Relaxed structures: P21/m TiS3(001) on P4/nmm LaCuOSe(102)

6 cells of TiS3(001) on 2 of LaCuOSe(102), with [1-20] along [010]; the film is strained by −0.6% and −4.9% in the plane and +1.6% along its normal. The learned potential PET-MAD placed the film on the substrate, for up to three pairs of terminations. DFT then relaxed up to 6 Å on each side of the interface, with the rest of the substrate held and the rest of the film rigid, and the same atoms of each slab alone.

The interface (28 Cu, 28 La, 28 O, 108 S, 28 Se and 36 Ti atoms), relaxed in r2SCAN+rVV10:
256
Lattice="8.0851 0 0 0 11.9122 0 0 0 60.48" pbc="T T F"
O 0 1.399 7.693
O 4.043 1.399 7.693
Se -0.001 9.895 8.051
Se 4.042 9.895 8.051
Cu 0.002 7.51 8.211
Cu 4.044 7.51 8.211
La 2.017 0.488 8.441
La 6.059 0.488 8.441
La 4.041 3.62 8.369
La 8.084 3.62 8.369
Se 2.021 6.237 8.448
Se 6.064 6.237 8.448
O 2.021 2.746 9.136
O 6.063 2.746 9.136
Cu 2.023 8.868 9.136
Cu 6.065 8.868 9.136
Cu 0.005 10.063 10.516
Cu 4.048 10.063 10.516
O -0.001 4.103 10.62
O 4.042 4.103 10.62
Se 0.002 0.611 11.075
Se 4.044 0.611 11.075
La 4.042 6.408 11.243
La 8.084 6.408 11.243
La 2.019 3.207 11.49
La 6.062 3.207 11.49
Se 2.024 8.999 11.601
Se 6.066 8.999 11.601
O 2.022 5.494 12.073
O 6.064 5.494 12.073
Cu 2.024 11.438 12.054
Cu 6.067 11.438 12.054
Cu 0 0.937 13.551
Cu 4.043 0.937 13.551
O 0 6.893 13.551
O 4.043 6.893 13.551
Se 0 3.389 14.037
Se 4.043 3.389 14.037
La 0 9.172 14.196
La 4.043 9.172 14.196
La 2.021 5.986 14.389
La 6.064 5.986 14.389
Se 2.021 11.77 14.549
Se 6.064 11.77 14.549
Cu 2.021 2.309 15.035
Cu 6.064 2.309 15.035
O 2.021 8.265 15.035
O 6.064 8.265 15.035
Cu 0 3.681 16.52
Cu 4.043 3.681 16.52
O 0 9.637 16.52
O 4.043 9.637 16.52
Se 0 6.133 17.006
Se 4.043 6.133 17.006
La 0 0.004 17.165
La 4.043 0.004 17.165
La 2.021 8.729 17.358
La 6.064 8.729 17.358
Se 2.021 2.601 17.517
Se 6.064 2.601 17.517
Cu 2.021 5.053 18.004
Cu 6.064 5.053 18.004
O 2.021 11.009 18.004
O 6.064 11.009 18.004
O 0 0.469 19.488
O 4.043 0.469 19.488
Cu 0 6.425 19.488
Cu 4.043 6.425 19.488
Se 0 8.876 19.975
Se 4.043 8.876 19.975
La 0 2.748 20.134
La 4.043 2.748 20.134
La 2.021 11.473 20.327
La 6.064 11.473 20.327
Se 2.021 5.345 20.486
Se 6.064 5.345 20.486
O 2.021 1.84 20.973
O 6.064 1.84 20.973
Cu 2.021 7.797 20.973
Cu 6.064 7.797 20.973
O 0.003 3.223 22.455
O 4.046 3.223 22.455
Cu 4.036 9.191 22.456
Cu 8.081 9.191 22.457
Se 4.053 11.62 22.895
Se 8.082 11.622 22.898
La 0 5.49 23.106
La 4.042 5.489 23.109
La 2.026 2.306 23.317
La 6.07 2.309 23.315
Se 2.018 8.073 23.413
Se 6.059 8.089 23.419
Cu 2.022 10.52 23.851
Cu 6.065 10.537 23.922
O 2.022 4.599 23.957
O 6.065 4.6 23.963
O 4.033 5.955 25.444
O 8.082 5.955 25.439
Cu 0.027 11.896 25.424
Cu 4.099 11.899 25.408
Se 0.065 2.429 25.967
Se 4.085 2.437 25.95
La 0.011 8.263 26.061
La 4.048 8.257 26.067
La 2.007 5.11 26.266
La 6.056 5.114 26.266
Se 2.068 10.79 26.257
Se 6.103 10.807 26.337
Cu 2.085 1.257 26.743
Cu 6.117 1.294 26.722
O 2.01 7.39 26.71
O 6.063 7.373 26.693
S 2.436 1.111 29.097
S 6.208 1.622 29.086
S 7.886 5.142 29.102
S 3.556 5.64 29.121
S 5.124 9.027 29.212
S 0.808 9.538 29.181
S 5.068 3.302 29.381
S 0.981 3.483 29.391
S 7.74 11.206 29.418
S 3.644 11.402 29.393
S 6.37 7.447 29.533
S 2.382 7.263 29.551
Ti 4.342 1.389 30.772
Ti 7.053 3.359 30.801
Ti 1.673 5.355 30.844
Ti 1.66 11.306 30.808
Ti 4.385 7.338 30.894
Ti 7.047 9.355 30.85
S 0.313 1.386 31.74
S 3.011 3.369 31.749
S 5.71 5.343 31.759
S 0.318 7.34 31.775
S 3.011 9.33 31.767
S 5.697 11.323 31.755
S 3.004 0.408 32.595
S 5.708 2.366 32.586
S 0.301 4.365 32.603
S 3.014 6.318 32.643
S 0.325 10.318 32.624
S 5.705 8.352 32.654
Ti 7.051 0.392 33.559
Ti 1.661 2.377 33.559
Ti 4.356 4.362 33.559
Ti 7.051 6.348 33.559
Ti 1.661 8.333 33.559
Ti 4.356 10.319 33.559
S 5.127 0.234 35.078
S 0.898 0.553 35.073
S 7.822 2.219 35.078
S 3.593 2.538 35.073
S 2.432 4.204 35.078
S 6.288 4.524 35.073
S 5.127 6.19 35.078
S 0.898 6.509 35.073
S 7.822 8.175 35.078
S 3.593 8.495 35.073
S 2.432 10.161 35.078
S 6.288 10.48 35.073
S 7.203 0.148 38.186
S 2.969 0.466 38.165
S 1.813 2.133 38.186
S 5.664 2.451 38.165
S 4.508 4.119 38.186
S 0.274 4.437 38.165
S 7.203 6.104 38.186
S 2.969 6.422 38.165
S 1.813 8.089 38.186
S 5.664 8.407 38.165
S 4.508 10.075 38.186
S 0.274 10.393 38.165
Ti 1.047 0.302 39.694
Ti 3.742 2.288 39.694
Ti 6.437 4.273 39.694
Ti 1.047 6.258 39.694
Ti 3.742 8.244 39.694
Ti 6.437 10.229 39.694
S 5.09 0.302 40.638
S 7.785 2.288 40.638
S 2.395 4.273 40.638
S 5.09 6.259 40.638
S 7.785 8.244 40.638
S 2.395 10.229 40.638
S 2.393 1.294 41.493
S 5.088 3.279 41.493
S 7.783 5.265 41.493
S 2.393 7.25 41.493
S 5.088 9.235 41.493
S 7.783 11.221 41.493
Ti 6.437 1.297 42.438
Ti 1.047 3.282 42.438
Ti 3.742 5.268 42.438
Ti 6.437 7.253 42.438
Ti 1.047 9.238 42.438
Ti 3.742 11.224 42.438
S 4.513 1.139 43.958
S 0.283 1.458 43.952
S 7.208 3.124 43.958
S 2.978 3.443 43.952
S 1.818 5.109 43.958
S 5.674 5.429 43.952
S 4.513 7.095 43.958
S 0.283 7.414 43.952
S 7.208 9.08 43.958
S 2.978 9.4 43.952
S 1.818 11.066 43.958
S 5.674 11.385 43.952
S 2.355 1.371 47.044
S 5.05 3.356 47.044
S 7.745 5.342 47.044
S 2.355 7.327 47.044
S 5.05 9.312 47.044
S 7.745 11.298 47.044
S 6.589 1.053 47.065
S 1.198 3.038 47.065
S 3.894 5.024 47.065
S 6.589 7.009 47.065
S 1.198 8.994 47.065
S 3.894 10.98 47.065
Ti 0.433 1.207 48.573
Ti 3.128 3.193 48.573
Ti 5.823 5.178 48.573
Ti 0.433 7.163 48.573
Ti 3.128 9.149 48.573
Ti 5.823 11.134 48.573
S 4.475 1.204 49.508
S 7.17 3.19 49.508
S 1.78 5.175 49.508
S 4.475 7.161 49.508
S 7.17 9.146 49.508
S 1.78 11.131 49.508
S 7.17 0.211 50.356
S 1.78 2.197 50.356
S 4.475 4.182 50.356
S 7.17 6.168 50.356
S 1.78 8.153 50.356
S 4.475 10.138 50.356
Ti 3.125 0.213 51.298
Ti 5.82 2.198 51.298
Ti 0.43 4.183 51.298
Ti 3.125 6.169 51.298
Ti 5.82 8.154 51.298
Ti 0.43 10.139 51.298
S 1.174 0.039 52.803
S 5.075 0.396 52.815
S 3.869 2.024 52.803
S 7.77 2.381 52.815
S 6.564 4.01 52.803
S 2.38 4.367 52.815
S 1.174 5.995 52.803
S 5.075 6.352 52.815
S 3.869 7.98 52.803
S 7.77 8.337 52.815
S 6.564 9.966 52.803
S 2.38 10.323 52.815

The strained slab of P21/m TiS3(001) alone (108 S and 36 Ti atoms), relaxed in r2SCAN+rVV10:
144
Lattice="8.0851 0 0 0 11.9122 0 0 0 38.4" pbc="T T F"
S 6.345 1.586 7.444
S 0.957 3.569 7.447
S 3.651 5.556 7.444
S 6.347 7.54 7.447
S 0.955 9.528 7.444
S 3.651 11.512 7.446
S 2.38 1.185 7.454
S 5.075 3.171 7.456
S 7.771 5.154 7.454
S 2.38 7.141 7.456
S 5.076 9.125 7.454
S 7.769 11.113 7.457
Ti 4.365 1.381 8.968
Ti 7.06 3.366 8.968
Ti 1.67 5.352 8.968
Ti 4.365 7.337 8.968
Ti 7.06 9.323 8.968
Ti 1.67 11.308 8.968
S 0.323 1.382 9.902
S 3.018 3.367 9.902
S 5.713 5.352 9.902
S 0.323 7.338 9.902
S 3.018 9.323 9.902
S 5.713 11.309 9.902
S 3.018 0.389 10.761
S 5.713 2.374 10.761
S 0.323 4.359 10.761
S 3.018 6.345 10.761
S 5.713 8.33 10.761
S 0.323 10.315 10.761
Ti 7.059 0.388 11.695
Ti 1.669 2.373 11.695
Ti 4.364 4.359 11.695
Ti 7.059 6.344 11.695
Ti 1.669 8.33 11.695
Ti 4.364 10.315 11.695
S 5.135 0.23 13.215
S 0.906 0.549 13.21
S 7.83 2.215 13.215
S 3.601 2.535 13.21
S 2.44 4.201 13.215
S 6.296 4.52 13.21
S 5.135 6.186 13.215
S 0.906 6.506 13.21
S 7.83 8.171 13.215
S 3.601 8.491 13.21
S 2.44 10.157 13.215
S 6.296 10.476 13.21
S 7.211 0.144 16.323
S 2.978 0.462 16.302
S 1.821 2.13 16.323
S 5.673 2.448 16.302
S 4.516 4.115 16.323
S 0.282 4.433 16.302
S 7.211 6.1 16.323
S 2.978 6.418 16.302
S 1.821 8.086 16.323
S 5.673 8.404 16.302
S 4.516 10.071 16.323
S 0.282 10.389 16.302
Ti 1.055 0.299 17.831
Ti 3.75 2.284 17.831
Ti 6.445 4.269 17.831
Ti 1.055 6.255 17.831
Ti 3.75 8.24 17.831
Ti 6.445 10.225 17.831
S 5.098 0.299 18.774
S 7.793 2.284 18.774
S 2.403 4.27 18.774
S 5.098 6.255 18.774
S 7.793 8.24 18.774
S 2.403 10.226 18.774
S 2.401 1.29 19.63
S 5.096 3.276 19.63
S 7.791 5.261 19.63
S 2.401 7.246 19.63
S 5.096 9.232 19.63
S 7.791 11.217 19.63
Ti 6.445 1.293 20.575
Ti 1.055 3.279 20.575
Ti 3.75 5.264 20.575
Ti 6.445 7.249 20.575
Ti 1.055 9.235 20.575
Ti 3.75 11.22 20.575
S 4.521 1.135 22.094
S 0.292 1.454 22.089
S 7.216 3.12 22.094
S 2.987 3.44 22.089
S 1.826 5.106 22.094
S 5.682 5.425 22.089
S 4.521 7.091 22.094
S 0.292 7.411 22.089
S 7.216 9.076 22.094
S 2.987 9.396 22.089
S 1.826 11.062 22.094
S 5.682 11.381 22.089
S 6.597 1.049 25.202
S 2.363 1.367 25.181
S 1.207 3.035 25.202
S 5.058 3.353 25.181
S 3.902 5.02 25.202
S 7.753 5.338 25.181
S 6.597 7.005 25.202
S 2.363 7.323 25.181
S 1.207 8.991 25.202
S 5.058 9.309 25.181
S 3.902 10.976 25.202
S 7.753 11.294 25.181
Ti 0.441 1.204 26.71
Ti 3.136 3.189 26.71
Ti 5.831 5.174 26.71
Ti 0.441 7.16 26.71
Ti 3.136 9.145 26.71
Ti 5.831 11.13 26.71
S 4.483 1.201 27.645
S 7.178 3.186 27.645
S 1.788 5.172 27.645
S 4.483 7.157 27.645
S 7.178 9.142 27.645
S 1.788 11.128 27.645
S 7.178 0.208 28.493
S 1.788 2.193 28.493
S 4.483 4.179 28.493
S 7.178 6.164 28.493
S 1.788 8.149 28.493
S 4.483 10.135 28.493
Ti 3.133 0.209 29.435
Ti 5.828 2.194 29.435
Ti 0.438 4.18 29.435
Ti 3.133 6.165 29.435
Ti 5.828 8.15 29.435
Ti 0.438 10.136 29.435
S 1.182 0.035 30.94
S 3.877 2.021 30.94
S 6.572 4.006 30.94
S 1.182 5.991 30.94
S 3.877 7.977 30.94
S 6.572 9.962 30.94
S 5.083 0.392 30.952
S 7.778 2.378 30.952
S 2.388 4.363 30.952
S 5.083 6.348 30.952
S 7.778 8.334 30.952
S 2.388 10.319 30.952
